Relaxed crystal structures

Sr2Ti6O11N2 (Cm), relaxed in r2SCAN:
{"group": "Cm", "cell": {"a": 14.854, "b": 3.848, "c": 9.23, "beta": 99.22}, "sites": [["Sr", "2a", 0, 0, 0], ["Sr", "2a", 0.0907, 0, 0.5389], ["Ti", "2a", 0.3032, 0, 0.9863], ["Ti", "2a", 0.3841, 0, 0.3098], ["Ti", "2a", 0.4256, 0, 0.6696], ["Ti", "2a", 0.6668, 0, 0.8524], ["Ti", "2a", 0.7202, 0, 0.1931], ["Ti", "2a", 0.7804, 0, 0.521], ["O", "2a", 0.3052, 0, 0.5201], ["O", "2a", 0.3957, 0, 0.8561], ["O", "2a", 0.4357, 0, 0.1494], ["O", "2a", 0.479, 0, 0.4711], ["O", "2a", 0.5484, 0, 0.749], ["O", "2a", 0.619, 0, 0.0438], ["O", "2a", 0.6752, 0, 0.3689], ["O", "2a", 0.7074, 0, 0.6548], ["O", "2a", 0.7969, 0, -0.0051], ["O", "2a", 0.8509, 0, 0.3321], ["O", "2a", 0.9069, 0, 0.6442], ["N", "2a", 0.1901, 0, 0.8611], ["N", "2a", 0.256, 0, 0.1792]]}

Sr2Ti6O11N2 (C2/m), relaxed in r2SCAN:
{"group": "C2/m", "cell": {"a": 14.835, "b": 3.855, "c": 9.145, "beta": 98.13}, "sites": [["Sr", "4i", 0.4491, 0, 0.2203], ["Ti", "4i", 0.1235, 0, 0.0926], ["Ti", "4i", 0.1639, 0, 0.4265], ["Ti", "4i", 0.2372, 0, 0.7589], ["O", "2a", 0, 0, 0], ["N", "4i", 0.2351, 0, 0.2447], ["O", "4i", 0.1632, 0, 0.9071], ["O", "4i", 0.1287, 0, 0.6179], ["O", "4i", 0.0614, 0, 0.2963], ["O", "4i", 0.303, 0, 0.5701], ["O", "4i", 0.3682, 0, 0.8913]]}
